Relaxed structures from a DFT study of these cases:
- an O vacancy near the interface of amorphous Al2O3 on amorphous InGa3Zn2O8
- an O vacancy with added N near the interface of amorphous Al2O3 on amorphous InGa3Zn2O8

They can include metastable forms and reference structures, such as a clean host or a free molecule. Learned potentials proposed many of the starting structures, and made any amorphous part.

A periodic cell (Al52Ga30In10NO157Zn20, charge +1, net moment 2 μB), relaxed in r2SCAN:
270
Lattice="11 0 0 0 11 0 0 0 25.3497" pbc="T T T"
Ga 8.365 3.904 0.216
O 7.865 9.386 0.227
O 0.282 9.916 0.282
In 2.516 3.914 0.413
Zn 7.534 0.329 0.697
Zn 3.597 0.707 0.669
O 5.645 7.201 0.769
Ga 5.549 5.234 0.941
Ga 9.585 9.104 0.92
Ga 3.426 7.342 0.988
O 3.691 5.477 1.148
O 5.785 3.192 1.197
O 8.941 5.468 1.153
In 10.969 6.202 1.222
O 1.51 7.735 1.188
O 8.975 2.83 1.612
O 0.367 1.011 1.746
O 2.976 2.313 1.677
Zn 10.923 2.893 1.673
O 3.281 10.155 1.748
Zn 1.444 9.704 1.893
O 8.986 10.564 2.145
O 6.269 0.36 2.185
O 0.764 4.492 2.322
O 9.866 7.809 2.322
Ga 6.032 2.105 2.614
O 3.932 7.845 2.748
O 6.021 5.499 2.783
Zn 8.307 6.419 2.758
Ga 10.302 0.405 3.131
O 7.27 8.009 3.126
Ga 5.626 7.29 3.25
Zn 8.659 3.711 3.251
Ga 2.8 2.033 3.456
Ga 3.862 9.919 3.455
In 7.298 10.026 3.466
O 0.374 9.851 3.604
O 7.267 2.47 3.947
O 4.635 2.566 3.855
Zn 4.766 4.601 3.883
O 0.954 6.757 3.878
Ga 10.698 8.092 3.957
Ga 1.249 4.857 4.064
O 2.857 0.381 4.17
O 10.016 1.849 4.286
O 8.729 5.256 4.305
Zn 2.812 7.157 4.274
O 5.428 9.823 4.408
O 1.731 2.983 4.579
O 3.104 5.232 4.662
O 2.971 8.923 5.01
O 8.616 10.689 4.98
O 5.17 7.236 5.109
Zn 1.597 10.304 5.114
Ga 8.325 1.547 5.205
Ga 5.485 2.495 5.542
O 5.9 4.298 5.621
O 10.062 8.049 5.656
Zn 10.703 2.977 5.818
O 0.531 4.766 5.827
Ga 4.636 8.852 5.935
O 6.663 1.224 6.141
In 7.822 5.012 6.209
Zn 4.82 5.903 6.387
O 8.776 2.897 6.493
In 2.456 3.922 6.493
Zn 10.772 6.39 6.625
O 4.032 2.442 6.719
In 9.109 9.568 6.721
O 0.732 10.301 6.796
O 4.545 10.451 6.971
O 7.08 9.189 7.269
Ga 6.321 10.846 7.321
O 0.954 2.535 7.418
O 9.193 5.787 7.492
Zn 1.647 0.757 7.557
O 1.341 7.113 7.555
O 3.661 5.114 7.731
O 6.313 6.052 7.651
O 4.208 8.058 7.759
Ga 0.905 8.803 7.923
O 8.889 0.276 8.064
Ga 4.465 1.929 8.426
In 8.037 2.214 8.467
O 10.133 8.906 8.525
Ga 3.889 9.777 8.626
O 6.114 1.125 8.709
Zn 2.889 6.681 8.747
O 3.143 0.727 8.811
In 6.159 7.838 8.806
Ga 5.43 4.846 8.901
O 7.104 3.995 9.021
Ga 0.346 2.738 9.189
Zn 8.753 5.131 9.234
O 2.118 9.429 9.172
O 9.637 3.238 9.54
O 4.49 3.299 9.634
O 0.244 0.904 9.737
O 1.587 3.952 9.826
O 5.378 9.664 9.757
Ga 9.607 10.928 9.781
O 4.819 6.3 9.953
O 7.766 7.37 9.998
Ga 9.496 7.925 9.953
Zn 1.949 0.13 10.282
O 10.006 6.226 10.4
O 8.202 0.989 10.546
Zn 6.306 0.218 10.568
O 2.034 6.847 10.632
Ga 3.079 3.377 10.798
O 9.819 9.485 11.013
In 0.663 5.336 11.205
O 2.448 1.748 11.459
N 2.896 9.825 11.47
In 9.145 2.565 11.677
Zn 7.902 6.307 11.74
Ga 4.49 6.329 11.777
Ga 2.128 8.151 11.924
O 5.33 1.073 12.039
O 3.572 4.648 12.042
O 0.014 3.455 12.094
O 8.231 4.446 12.127
O 6.122 6.874 12.407
Zn 3.68 0.337 12.547
Ga 1.011 1.583 12.712
O 10.274 0.99 12.797
Ga 9.856 9.13 12.868
O 3.525 7.449 12.954
O 8.527 7.838 12.968
O 0.614 8.307 13.036
O 0.622 5.632 13.295
O 1.975 0.056 13.431
Ga 6.215 1.876 13.406
Ga 6.766 8.23 13.535
O 8.051 2.097 13.608
O 6.018 3.684 13.665
O 6.586 10.033 13.746
Zn 4.13 4.106 13.773
Al 7.856 4.1 13.822
Al 0.186 4.043 13.9
O 1.412 2.746 14.018
Al 0.69 7.036 14.311
O 9.726 10.013 14.47
Ga 9.458 0.922 14.585
O 9.543 3.995 14.596
O 7.526 5.613 14.781
Al 3.773 7.498 14.811
O 4.229 5.696 14.997
O 5.526 1.353 15.094
O 5.787 7.611 15.075
O 3.405 9.304 15.057
Al 2.034 10.459 15.092
O 2.122 6.805 15.247
Al 6.497 10.834 15.289
O 10.353 7.267 15.391
O 3.337 3.42 15.504
Al 5.905 5.784 15.607
Al 1.535 2.494 15.799
O 0.871 4.293 15.797
Al 2.572 5.129 15.838
Al 8.778 6.499 15.759
O 8.077 0.376 15.901
O 10.58 1.897 15.867
O 2.349 0.93 16.006
Al 9.985 8.993 15.988
O 0.732 9.647 16.015
O 8.286 8.227 16.082
Al 4.839 2.69 16.162
Al 9.837 3.544 16.38
O 5.866 4.122 16.47
O 5.774 9.805 16.497
Al 6.622 8.218 16.732
Al 4.109 9.364 16.707
O 9.043 5.168 16.934
O 8.155 2.861 16.96
O 4.104 7.646 16.983
O 6.75 6.375 17.162
Al 7.374 4.413 17.37
Al 8.043 1.199 17.474
O 2.655 5.298 17.584
O 2.978 10.197 17.645
O 4.402 1.94 17.653
O 1.648 2.572 17.734
Al 1.229 9.63 17.747
Al 2.779 1.022 17.901
Al 2.945 6.973 18.13
O 10.271 9.129 18.067
O 10.427 3.472 18.174
O 1.487 7.962 18.212
O 6.619 0.613 18.328
Al 1.297 4.334 18.349
O 9.457 0.817 18.467
Al 0.022 1.803 18.511
O 6.93 8.543 18.457
O 1 0.22 18.555
O 0.224 5.73 18.582
Al 9.561 5.065 18.939
Al 7.342 6.843 18.926
Al 10.851 7.439 18.937
O 7.602 4.787 19.084
O 9.092 6.876 19.054
Al 5.225 1.563 19.212
Al 9.548 10.249 19.331
Al 6.468 10.067 19.38
O 4.818 9.359 19.65
O 3.484 0.947 19.663
O 3.551 6.799 19.758
O 6.051 2.919 20.127
O 1.992 4.241 20.061
O 6.053 6.449 20.083
O 0.577 1.908 20.222
O 8.056 10.08 20.22
Al 1.092 0.16 20.458
Al 6.236 4.709 20.524
O 5.803 0.469 20.623
Al 4.998 7.837 20.629
O 2.204 9.747 20.583
O 9.874 4.713 20.665
O 0.276 7.512 20.66
Al 3.88 10.484 20.672
Al 3.034 5.503 20.815
O 10.544 10.331 20.751
Al 1.4 3.032 21.24
O 4.465 4.621 21.396
Al 6.66 1.824 21.481
Al 0.129 5.842 21.523
Al 1.82 8.158 21.523
O 6.341 8.584 21.617
O 1.885 6.255 21.914
O 3.684 8.186 21.88
Al 7.7 9.576 21.888
O 8.341 2.352 21.966
O 7.276 4.891 22.028
Al 8.96 4.215 22.135
O 2.781 2.455 22.248
O 1.103 0.419 22.256
O 0.499 3.983 22.384
O 4.008 10.93 22.484
Al 10.722 10.191 22.575
Al 4.218 3.404 22.662
O 9.194 9.07 22.711
O 7.196 0.107 22.849
O 5.71 2.467 22.843
O 9.875 6.046 22.764
Al 2.574 0.829 23.036
O 0.911 8.843 23.029
Al 6.662 5.779 23.443
Al 8.534 1.366 23.457
O 5.086 6.399 23.481
Al 9.331 7.486 23.542
Al 4.296 7.922 23.482
Al 5.467 10.809 23.528
O 10.04 0.489 23.868
O 9.325 3.78 23.936
O 7.664 7.122 24.044
Al 0.091 3.988 24.06
O 5.463 9.15 24.155
O 4.107 3.497 24.424
O 2.964 8.038 24.637
O 2.158 0.568 24.693
Al 5.766 2.607 24.761
O 6.7 4.583 24.821
Al 1.133 8.409 24.774
O 5.184 0.873 24.906
O 7.592 1.928 24.864
O 0.974 5.188 24.989
O 10.343 7.722 24.986
O 0.563 2.619 25.079
Al 6.659 8.201 25.071
Al 0.449 0.771 25.221

A periodic cell (Al52Ga30In10NO157Zn20, charge -1), relaxed in r2SCAN:
270
Lattice="11 0 0 0 11 0 0 0 25.3497" pbc="T T T"
Ga 8.333 3.908 0.227
O 7.84 9.37 0.206
O 0.258 9.905 0.28
In 2.491 3.911 0.43
Zn 7.526 0.326 0.719
Zn 3.584 0.649 0.683
O 5.581 7.194 0.72
Ga 9.552 9.096 0.922
Ga 5.516 5.259 0.989
O 8.888 5.478 1.137
Ga 3.413 7.356 1.056
O 5.759 3.2 1.215
O 3.654 5.477 1.167
In 10.925 6.195 1.216
O 1.479 7.726 1.204
O 8.939 2.822 1.607
O 2.952 2.276 1.654
Zn 10.888 2.873 1.688
O 0.296 0.988 1.767
O 3.263 10.093 1.765
Zn 1.405 9.707 1.907
O 8.914 10.55 2.122
O 6.206 0.328 2.172
O 0.731 4.488 2.288
O 9.796 7.785 2.307
Ga 5.967 2.075 2.613
O 5.945 5.533 2.843
Zn 8.217 6.38 2.759
O 3.894 7.827 2.853
Ga 10.197 0.384 3.163
O 7.189 7.978 3.202
Zn 8.656 3.59 3.315
Ga 2.766 1.997 3.437
Ga 5.554 7.277 3.503
Ga 3.791 9.837 3.511
In 7.197 10.006 3.494
O 0.302 9.828 3.566
O 4.587 2.511 3.854
Zn 4.716 4.54 3.914
O 0.929 6.766 3.886
Ga 10.642 8.069 3.938
O 7.188 2.397 3.969
Ga 1.22 4.846 4.033
O 2.784 0.335 4.136
O 9.892 1.891 4.257
O 8.656 5.2 4.277
O 1.672 2.951 4.509
Zn 2.763 7.154 4.468
O 5.345 9.787 4.487
O 3.045 5.207 4.605
O 8.632 10.681 4.874
Zn 1.491 10.347 5.106
O 2.899 8.953 5.156
Ga 8.214 1.482 5.263
O 5.034 7.24 5.311
Ga 5.474 2.392 5.553
O 5.86 4.231 5.61
O 9.923 7.977 5.595
O 0.431 4.719 5.75
Zn 10.605 2.936 5.823
Ga 4.569 8.943 6.142
O 6.59 1.066 6.18
In 7.782 4.963 6.19
O 8.668 2.864 6.511
In 2.348 3.812 6.461
Zn 4.757 5.762 6.494
Zn 10.71 6.349 6.549
In 9.043 9.563 6.646
O 0.31 10.372 6.569
O 3.994 2.419 6.661
O 7.007 9.085 7.098
O 0.844 2.435 7.312
O 4.498 10.472 7.296
O 1.225 7.179 7.446
O 9.155 5.754 7.457
Zn 1.6 0.613 7.572
O 3.379 5.136 7.629
O 6.307 5.871 7.689
Ga 0.786 8.886 7.678
Ga 6.332 10.758 7.655
O 4.223 8.015 7.968
O 8.621 0.19 8.082
Ga 4.388 1.971 8.399
In 8.053 2.238 8.526
O 10.081 8.988 8.519
O 2.07 9.878 8.464
Zn 2.764 6.675 8.621
In 6.282 7.759 8.736
O 6.081 1.3 8.767
O 2.788 1.389 8.972
Ga 3.899 9.598 9.028
Ga 0.484 2.663 9.153
Ga 5.701 4.817 9.164
Zn 8.985 5.107 9.248
O 7.326 4.015 9.346
O 9.763 3.2 9.47
O 5.836 9.769 9.519
O 4.573 3.402 9.594
O 0.189 0.856 9.737
Ga 9.587 10.871 9.719
O 1.642 3.967 9.775
Ga 9.566 7.915 9.941
O 5.033 6.306 10.017
O 7.864 7.269 9.974
Zn 1.907 0.112 10.248
O 10.223 6.264 10.304
Zn 6.407 0.301 10.601
O 8.281 1.024 10.551
O 2.206 6.941 10.552
Ga 3.125 3.338 10.724
N 3.186 9.812 10.902
O 9.796 9.474 11.011
In 0.875 5.412 11.158
O 2.546 1.83 11.611
In 9.224 2.603 11.614
Zn 7.859 6.298 11.732
Ga 4.47 6.383 11.763
Ga 2.304 8.397 11.759
O 5.395 1.073 12.035
O 0.044 3.561 11.973
O 3.553 4.691 11.99
O 8.308 4.479 12.158
Zn 3.724 0.136 12.258
O 6.121 6.903 12.446
O 10.362 1.117 12.849
Ga 1.162 1.535 12.819
Ga 9.922 9.097 12.843
O 3.519 7.52 12.932
O 0.722 8.344 12.919
O 8.572 7.817 12.975
O 0.722 5.645 13.28
Ga 6.233 1.893 13.397
O 2.058 10.995 13.414
Ga 6.816 8.249 13.536
O 8.082 2.139 13.619
O 6.032 3.705 13.65
Al 0.121 4.062 13.682
Zn 4.133 4.138 13.715
Al 7.885 4.091 13.824
O 6.651 10.045 13.761
O 1.325 2.841 14.081
Al 0.802 7.092 14.22
O 9.774 10.031 14.426
Ga 9.504 0.959 14.577
O 9.614 4.055 14.601
O 7.561 5.606 14.788
Al 3.808 7.52 14.761
O 4.267 5.725 14.971
O 5.583 1.379 15.107
O 5.832 7.63 15.084
O 3.458 9.304 15.081
Al 2.101 10.477 15.08
O 2.167 6.825 15.254
O 10.423 7.3 15.28
Al 6.543 10.859 15.291
O 3.359 3.451 15.479
Al 5.935 5.804 15.599
Al 8.868 6.497 15.683
Al 1.524 2.524 15.839
O 8.133 0.387 15.9
O 10.602 1.914 15.916
Al 2.625 5.156 15.865
Al 10.037 9.003 15.927
O 2.366 0.962 15.994
O 0.775 9.665 16.003
Al 4.863 2.717 16.14
O 0.935 4.3 16.116
O 8.353 8.208 16.073
Al 9.919 3.591 16.389
O 5.892 4.144 16.46
O 5.829 9.822 16.5
Al 6.673 8.222 16.721
Al 4.162 9.371 16.719
O 8.195 2.898 16.942
O 9.091 5.209 16.922
O 4.181 7.672 17.043
O 6.769 6.384 17.169
Al 7.412 4.453 17.343
Al 8.087 1.234 17.462
O 4.43 1.965 17.638
O 2.758 5.335 17.614
O 3.013 10.22 17.63
Al 1.259 9.641 17.737
O 1.675 2.537 17.785
Al 2.81 1.038 17.896
O 10.305 9.13 18.069
O 10.433 3.48 18.209
Al 1.292 4.367 18.207
Al 3.002 7.006 18.156
O 1.53 7.981 18.22
O 6.657 0.639 18.321
O 6.972 8.562 18.448
O 9.477 0.825 18.478
Al 0.048 1.811 18.523
O 1.014 0.207 18.574
O 0.237 5.763 18.554
Al 9.588 5.083 18.94
Al 7.364 6.854 18.921
Al 10.876 7.459 18.932
O 7.623 4.803 19.072
O 9.111 6.893 19.084
Al 5.256 1.58 19.193
Al 9.566 10.249 19.325
Al 6.495 10.084 19.364
O 3.527 0.956 19.649
O 4.85 9.368 19.668
O 3.561 6.834 19.802
O 1.959 4.268 20.025
O 6.071 2.936 20.119
O 6.068 6.465 20.08
O 0.572 1.891 20.245
O 8.07 10.088 20.223
Al 1.089 0.15 20.469
Al 6.247 4.723 20.51
O 5.83 0.487 20.617
O 2.225 9.76 20.589
O 9.884 4.725 20.666
O 0.305 7.515 20.659
Al 5.011 7.846 20.662
Al 3.899 10.502 20.67
Al 3.022 5.496 20.792
O 10.548 10.311 20.759
Al 1.389 3.061 21.21
O 4.455 4.611 21.37
Al 6.658 1.849 21.481
Al 0.139 5.849 21.522
Al 1.841 8.161 21.53
O 6.358 8.58 21.64
O 1.897 6.247 21.926
O 3.687 8.218 21.909
Al 7.704 9.586 21.89
O 8.338 2.357 21.978
O 7.275 4.892 22.027
Al 8.969 4.235 22.14
O 2.759 2.463 22.235
O 1.098 0.398 22.271
O 0.483 3.976 22.388
O 4.01 10.96 22.48
Al 10.722 10.179 22.585
Al 4.2 3.412 22.654
O 9.191 9.066 22.717
O 5.698 2.482 22.841
O 9.865 6.053 22.752
O 7.19 0.105 22.861
Al 2.563 0.84 23.043
O 0.912 8.829 23.038
Al 6.64 5.765 23.446
O 5.068 6.39 23.426
Al 8.516 1.365 23.468
Al 9.31 7.48 23.544
Al 4.272 7.907 23.512
Al 5.458 10.812 23.533
O 10.023 0.486 23.873
O 9.308 3.792 23.946
O 7.644 7.108 24.046
Al 0.077 3.97 24.066
O 5.436 9.153 24.158
O 4.075 3.498 24.417
O 2.14 0.558 24.699
O 2.949 8.022 24.672
Al 5.737 2.623 24.77
O 6.658 4.577 24.83
Al 1.122 8.394 24.789
O 5.155 0.882 24.903
O 7.564 1.924 24.869
O 0.95 5.18 24.983
O 10.326 7.712 24.983
O 0.54 2.603 25.088
Al 6.63 8.193 25.065
Al 0.426 0.759 25.238

A periodic cell (Al52Ga30In10NO157Zn20, net moment 1 μB), relaxed in r2SCAN:
270
Lattice="11 0 0 0 11 0 0 0 25.3497" pbc="T T T"
Ga 8.365 3.921 0.224
O 7.87 9.385 0.223
O 0.276 9.904 0.281
In 2.508 3.903 0.438
Zn 7.58 0.337 0.729
Zn 3.593 0.674 0.672
O 5.6 7.197 0.718
Ga 9.583 9.091 0.937
Ga 5.538 5.23 0.957
Ga 3.438 7.345 0.988
O 3.681 5.472 1.145
O 5.78 3.187 1.198
O 8.954 5.472 1.161
O 1.515 7.73 1.189
In 10.991 6.191 1.258
O 8.998 2.825 1.58
O 2.981 2.28 1.666
Zn 10.938 2.854 1.695
O 3.295 10.092 1.711
O 0.363 0.973 1.769
Zn 1.439 9.717 1.902
O 8.996 10.559 2.145
O 6.283 0.347 2.191
O 0.8 4.451 2.313
O 9.881 7.804 2.335
Ga 6.065 2.1 2.616
O 6.02 5.506 2.784
Zn 8.314 6.413 2.777
O 3.936 7.811 2.764
O 7.268 8.011 3.067
Ga 10.3 0.373 3.19
Zn 8.728 3.697 3.245
Ga 5.636 7.289 3.303
Ga 2.844 1.995 3.449
Ga 3.865 9.84 3.429
In 7.309 10.021 3.496
O 0.407 9.836 3.621
O 0.951 6.7 3.85
O 4.664 2.534 3.852
O 7.339 2.476 3.886
Zn 4.807 4.567 3.91
Ga 10.732 8.074 3.968
O 2.898 0.325 4.127
Ga 1.278 4.789 4.071
O 10.038 1.874 4.294
O 8.742 5.245 4.302
Zn 2.8 7.11 4.287
O 5.431 9.71 4.377
O 1.782 2.936 4.57
O 3.123 5.199 4.654
O 8.727 10.673 4.931
O 2.972 8.876 5.019
O 5.204 7.176 5.137
Zn 1.649 10.325 5.15
Ga 8.322 1.531 5.185
Ga 5.458 2.41 5.571
O 5.916 4.21 5.624
O 10.095 8.022 5.656
O 0.541 4.698 5.819
O 6.616 1.033 5.898
Zn 10.667 2.94 5.912
Ga 4.635 8.796 5.944
In 7.836 4.952 6.208
Zn 4.834 5.829 6.4
O 8.719 2.838 6.522
In 2.472 3.835 6.505
Zn 10.806 6.348 6.608
O 4.036 2.365 6.75
In 9.201 9.587 6.738
O 0.729 10.254 6.785
O 4.576 10.376 6.999
O 7.154 9.179 7.29
Ga 6.357 10.821 7.287
O 0.98 2.487 7.441
O 9.225 5.748 7.451
O 1.403 7.022 7.53
O 6.358 5.966 7.631
O 3.682 5.036 7.722
O 4.269 7.986 7.731
Zn 1.537 0.648 7.791
Ga 0.959 8.72 7.884
O 9.033 0.277 8.062
Ga 4.512 1.84 8.465
O 10.196 8.808 8.482
O 6.193 1.143 8.554
In 8.067 2.182 8.592
Ga 3.889 9.709 8.643
Zn 2.973 6.646 8.705
In 6.215 7.776 8.764
O 3.189 0.659 8.885
Ga 5.511 4.777 8.933
O 2.129 9.362 9.126
Ga 0.426 2.777 9.216
O 7.193 4.009 9.156
Zn 8.86 5.165 9.226
O 9.742 3.335 9.505
O 4.542 3.248 9.646
O 0.393 0.897 9.724
Ga 9.684 0.005 9.815
O 1.658 4.015 9.83
O 5.308 9.459 9.85
O 4.871 6.243 9.911
O 7.849 7.297 9.944
Ga 9.564 7.93 9.945
Zn 2.049 0.029 10.423
O 10.182 6.272 10.373
O 8.409 1.153 10.504
Ga 3.131 3.376 10.791
O 2.333 6.913 10.766
O 9.842 9.505 10.996
In 0.827 5.424 11.228
O 2.406 1.85 11.532
In 9.14 2.697 11.641
N 3.163 9.962 11.619
Zn 5.375 10.231 11.601
Zn 7.781 6.327 11.671
Ga 4.303 6.404 11.685
O 3.525 4.673 12.043
Ga 2.263 8.358 12
O 0.021 3.535 12.102
O 5.183 1.128 12.16
O 8.225 4.539 12.152
O 6.008 6.957 12.296
Ga 0.917 1.7 12.694
Zn 3.478 0.619 12.788
O 10.202 1.083 12.81
Ga 9.854 9.132 12.839
O 8.483 7.863 12.942
O 0.642 8.362 13.025
O 3.493 7.44 13.074
O 0.676 5.675 13.32
Ga 6.167 2.011 13.372
O 1.793 0.13 13.494
Ga 6.722 8.147 13.521
O 7.995 2.199 13.613
O 6.36 9.987 13.557
O 5.977 3.801 13.68
Zn 4.079 4.202 13.782
Al 7.84 4.154 13.829
Al 0.164 4.107 13.899
O 1.362 2.801 14.053
Al 0.715 7.095 14.304
O 9.68 10.033 14.436
Ga 9.419 0.969 14.554
O 9.532 4.066 14.608
O 7.498 5.663 14.784
Al 3.733 7.52 14.877
O 5.47 1.393 15.056
O 4.189 5.722 15.08
O 5.769 7.617 15.077
O 3.337 9.349 15.082
Al 1.956 10.498 15.118
Al 6.4 10.851 15.154
O 2.08 6.84 15.334
O 10.331 7.299 15.345
O 3.298 3.448 15.517
Al 5.88 5.787 15.63
Al 8.775 6.512 15.747
O 7.984 0.387 15.802
Al 1.493 2.52 15.816
O 10.534 1.916 15.871
O 0.831 4.316 15.869
Al 2.533 5.151 15.88
Al 9.949 9.013 15.946
O 2.315 0.959 16.033
O 0.669 9.679 16.043
O 8.265 8.241 16.079
Al 4.799 2.709 16.161
Al 9.823 3.571 16.384
O 5.747 9.828 16.409
O 5.849 4.125 16.48
Al 6.592 8.242 16.719
Al 4.076 9.421 16.71
O 8.133 2.861 16.944
O 9.008 5.188 16.937
O 4.085 7.7 16.99
O 6.708 6.396 17.175
Al 7.995 1.182 17.412
Al 7.356 4.407 17.38
O 2.64 5.319 17.623
O 4.372 1.956 17.656
O 2.939 10.222 17.668
O 1.608 2.588 17.757
Al 1.185 9.643 17.773
Al 2.744 1.048 17.918
Al 2.928 7.004 18.139
O 10.25 9.132 18.103
O 10.381 3.486 18.19
O 1.464 7.977 18.228
O 6.586 0.61 18.307
O 9.412 0.811 18.424
Al 1.257 4.356 18.351
O 6.892 8.575 18.44
Al 10.974 1.818 18.52
O 0.958 0.239 18.572
O 0.182 5.751 18.577
Al 7.307 6.868 18.918
Al 9.526 5.082 18.954
Al 10.818 7.457 18.951
O 7.581 4.791 19.088
O 9.054 6.893 19.07
Al 5.207 1.573 19.209
Al 9.522 10.266 19.334
Al 6.442 10.084 19.393
O 4.787 9.373 19.648
O 3.462 0.963 19.672
O 3.533 6.818 19.767
O 6.038 2.928 20.122
O 1.951 4.26 20.068
O 6.031 6.461 20.082
O 0.533 1.924 20.234
O 8.033 10.091 20.219
Al 1.056 0.177 20.47
Al 6.218 4.719 20.526
O 5.792 0.483 20.614
Al 4.975 7.85 20.634
O 2.166 9.76 20.581
O 9.859 4.722 20.673
O 0.255 7.516 20.672
Al 3.843 10.488 20.674
Al 3.013 5.511 20.814
O 10.507 10.355 20.764
Al 1.373 3.044 21.247
O 4.44 4.615 21.38
Al 6.648 1.834 21.48
Al 0.114 5.847 21.539
Al 1.798 8.169 21.532
O 6.324 8.604 21.598
O 1.872 6.267 21.921
O 3.662 8.218 21.881
Al 7.687 9.582 21.889
O 8.328 2.359 21.969
O 7.26 4.896 22.029
Al 8.947 4.228 22.147
O 1.085 0.43 22.263
O 2.758 2.466 22.252
O 0.481 3.995 22.397
O 3.991 10.944 22.477
Al 10.701 10.198 22.589
Al 4.202 3.412 22.665
O 9.176 9.069 22.714
O 7.18 0.114 22.84
O 5.696 2.477 22.839
O 9.847 6.053 22.766
Al 2.558 0.839 23.044
O 0.894 8.85 23.034
Al 6.645 5.783 23.447
O 5.068 6.397 23.413
Al 8.518 1.37 23.462
Al 4.283 7.921 23.479
Al 5.452 10.814 23.523
Al 9.315 7.49 23.558
O 10.02 0.486 23.873
O 9.315 3.778 23.939
O 7.643 7.13 24.045
Al 0.083 3.971 24.078
O 5.455 9.153 24.141
O 4.095 3.501 24.425
O 2.952 8.026 24.628
O 2.146 0.551 24.695
Al 5.751 2.603 24.768
O 6.694 4.595 24.827
Al 1.125 8.402 24.783
O 5.158 0.876 24.893
O 7.573 1.919 24.865
O 0.964 5.173 25
O 10.338 7.712 24.993
O 0.557 2.596 25.082
Al 6.648 8.216 25.078
Al 0.441 0.755 25.24
